Relaxed structures: P6422 TaSi2(10-10) on Pm-3m YZn(100)

5 cells of TaSi2(10-10) on 12 of YZn(100), with [1-21-3] along [012]; the film is strained by +0.0% and −3.0% in the plane and +0.9% along its normal. The learned potential PET-MAD placed the film on the substrate, for up to three pairs of terminations. DFT then relaxed up to 6 Å on each side of the interface, with the rest of the substrate held and the rest of the film rigid, and the same atoms of each slab alone.

The interface (Si90Ta45Y48Zn48), relaxed in r2SCAN+rVV10:
231
Lattice="3.5529 7.1059 0 -17.7647 7.1059 0 0 0 38.4" pbc="T T F"
Y -7.109 3.548 6.81
Y -3.556 3.548 6.81
Y -0.003 3.548 6.81
Y -14.214 7.101 6.81
Y -10.662 7.101 6.81
Y -7.109 7.101 6.81
Y -3.556 7.101 6.81
Y -0.003 7.101 6.81
Y 3.55 7.101 6.81
Y -14.214 10.654 6.81
Y -10.662 10.654 6.81
Y -7.109 10.654 6.81
Zn -1.778 1.776 8.441
Zn -12.437 5.329 8.441
Zn -8.884 5.329 8.441
Zn -5.331 5.329 8.441
Zn -1.778 5.329 8.441
Zn 1.775 5.329 8.441
Zn -15.99 8.882 8.441
Zn -12.437 8.882 8.441
Zn -8.884 8.882 8.441
Zn -5.331 8.882 8.441
Zn -1.778 8.882 8.441
Zn -12.437 12.435 8.441
Y -0.001 0 10.283
Y -7.106 3.553 10.283
Y -3.553 3.553 10.283
Y -0.001 3.553 10.283
Y -14.212 7.106 10.283
Y -10.659 7.106 10.283
Y -7.106 7.106 10.283
Y -3.553 7.106 10.283
Y 0 7.106 10.283
Y -14.212 10.658 10.283
Y -10.659 10.658 10.283
Y -7.106 10.658 10.283
Zn -1.776 1.776 12.04
Zn -12.435 5.329 12.04
Zn -8.882 5.329 12.04
Zn -5.329 5.329 12.04
Zn -1.777 5.329 12.04
Zn 1.776 5.329 12.04
Zn -15.988 8.882 12.04
Zn -12.435 8.882 12.04
Zn -8.882 8.882 12.04
Zn -5.329 8.882 12.04
Zn -1.777 8.882 12.04
Zn -12.435 12.435 12.04
Y 0 0 13.817
Y -7.106 3.553 13.817
Y -3.553 3.553 13.817
Y 0 3.553 13.817
Y -14.212 7.106 13.817
Y -10.659 7.106 13.817
Y -7.106 7.106 13.817
Y -3.553 7.106 13.817
Y 0 7.106 13.817
Y -14.212 10.659 13.817
Y -10.659 10.659 13.817
Y -7.106 10.659 13.817
Zn -1.685 8.88 15.441
Zn -8.76 9.056 15.445
Zn -12.48 12.326 15.401
Zn -1.738 1.591 15.496
Zn 1.738 5.394 15.451
Zn -16.068 8.772 15.488
Zn -1.821 5.379 15.592
Zn -12.473 8.742 15.567
Zn -5.448 8.826 15.694
Zn -12.204 5.198 15.779
Zn -5.073 5.458 15.813
Zn -9.37 5.439 15.92
Y -0.058 3.475 17.137
Y -7.162 3.745 17.085
Y -14.275 6.873 17.13
Y -14.515 10.544 17.129
Y -3.314 3.289 17.25
Y -14.064 13.964 17.282
Y -3.275 7.32 17.371
Y -11.052 10.471 17.464
Y 0.135 6.985 17.622
Zn -9.169 8.233 17.597
Y -7.037 10.636 18.053
Zn -8.891 5.811 18.392
Y -6.576 7.399 18.371
Zn -5.017 5.142 18.482
Y -11.455 7.135 18.759
Zn -16.075 8.683 18.783
Zn -1.777 5.286 18.966
Zn -5.4 2.822 19.131
Zn -1.132 1.419 19.236
Zn 2.014 5.365 19.193
Zn -9.427 11.841 19.168
Zn -13.602 8.921 19.303
Zn -13.053 11.723 19.276
Zn -4.443 9.297 19.526
Si -4.161 6.829 20.085
Ta -9.333 9.223 20.137
Ta -15.018 6.489 20.24
Ta 0.407 3.478 20.268
Ta -7.318 4.745 20.271
Ta -1.755 7.682 20.339
Si -9.801 5.134 20.668
Si 0.705 7.635 20.746
Si -6.902 9.053 20.748
Si -14.87 10.511 20.737
Si -14.007 13.657 20.668
Si -2.027 3.524 20.768
Si -11.759 9.289 20.799
Si -4.942 4.665 20.966
Si -12.704 6.224 21.087
Si -8.335 7.018 21.106
Si -10.549 11.296 21.306
Si -0.57 5.612 21.363
Si -16.216 8.503 21.37
Si -6.305 2.645 21.526
Ta 1.866 5.492 22.14
Ta -5.948 6.892 22.117
Ta -8.058 11.126 22.091
Ta -0.901 1.503 22.161
Ta -3.841 2.628 22.22
Ta -3.007 5.762 22.204
Ta -10.729 7.218 22.18
Ta -13.752 8.373 22.174
Ta -5.167 10.14 22.204
Ta -12.936 11.48 22.168
Si 0.492 3.502 22.978
Si -7.314 4.972 23.002
Si -15.125 6.359 22.97
Si -1.658 7.74 23.02
Si -9.412 9.198 22.969
Si -4.059 7.88 23.517
Si -1.907 3.575 23.591
Si -4.928 4.87 23.637
Si -9.726 5.036 23.57
Si -12.705 6.303 23.625
Si 0.763 7.686 23.603
Si -7.036 9.101 23.585
Si -11.821 9.272 23.588
Si -14.857 10.551 23.583
Si -13.981 13.533 23.564
Ta -6.253 2.797 24.301
Ta -0.567 5.627 24.29
Ta -8.375 7.073 24.291
Ta -16.193 8.487 24.264
Ta -10.505 11.337 24.266
Si -0.894 1.547 24.897
Si -3.786 2.62 24.909
Si 1.901 5.467 24.89
Si -3.03 5.837 24.904
Si -5.909 6.9 24.882
Si -10.83 7.249 24.907
Si -13.731 8.318 24.897
Si -5.162 10.095 24.898
Si -8.046 11.156 24.883
Si -12.972 11.508 24.888
Si 0.504 3.506 25.577
Si -7.315 4.944 25.575
Si -15.132 6.356 25.572
Si -1.633 7.775 25.593
Si -9.444 9.209 25.565
Ta -1.93 3.63 26.343
Ta -4.884 4.819 26.34
Ta -9.746 5.052 26.343
Ta -12.7 6.24 26.34
Ta 0.801 7.661 26.34
Ta -4.062 7.894 26.343
Ta -7.015 9.083 26.34
Ta -11.878 9.315 26.343
Ta -14.832 10.504 26.34
Ta -14.01 13.579 26.343
Si -6.247 2.804 27.108
Si -0.562 5.646 27.108
Si -8.379 7.067 27.108
Si -16.195 8.489 27.108
Si -10.51 11.331 27.108
Si -0.827 1.469 27.739
Si -3.855 2.72 27.742
Si 1.83 5.563 27.742
Si -2.958 5.733 27.739
Si -5.987 6.984 27.742
Si -10.775 7.154 27.739
Si -13.803 8.405 27.742
Si -5.09 9.996 27.739
Si -8.119 11.247 27.742
Si -12.907 11.417 27.739
Ta 0.501 3.514 28.392
Ta -7.316 4.935 28.392
Ta -15.132 6.356 28.392
Ta -1.631 7.777 28.392
Ta -9.447 9.199 28.392
Si -1.964 3.712 29.025
Si -4.849 4.736 29.025
Si -9.78 5.134 29.025
Si -12.665 6.157 29.025
Si 0.836 7.578 29.025
Si -4.096 7.976 29.025
Si -6.98 9 29.025
Si -11.912 9.397 29.025
Si -14.797 10.421 29.025
Si -14.044 13.661 29.025
Si -6.248 2.801 29.875
Si -0.564 5.643 29.875
Si -8.38 7.065 29.875
Si -16.197 8.486 29.875
Si -10.512 11.328 29.875
Ta -0.913 1.554 30.449
Ta -3.045 5.818 30.449
Ta -10.861 7.239 30.449
Ta -5.176 10.081 30.449
Ta -12.993 11.502 30.449
Ta -3.768 2.636 30.452
Ta 1.917 5.478 30.452
Ta -5.9 6.899 30.452
Ta -13.716 8.321 30.452
Ta -8.032 11.163 30.452
Si 0.503 3.513 31.224
Si -7.313 4.935 31.224
Si -15.129 6.356 31.224
Si -1.628 7.777 31.224
Si -9.445 9.198 31.224
Si -1.81 3.916 31.672
Si -4.992 4.546 31.676
Si -9.627 5.337 31.672
Si -12.809 5.967 31.676
Si 0.692 7.388 31.676
Si -3.942 8.18 31.672
Si -7.124 8.809 31.676
Si -11.758 9.601 31.672
Si -14.94 10.23 31.676
Si -13.89 13.864 31.672
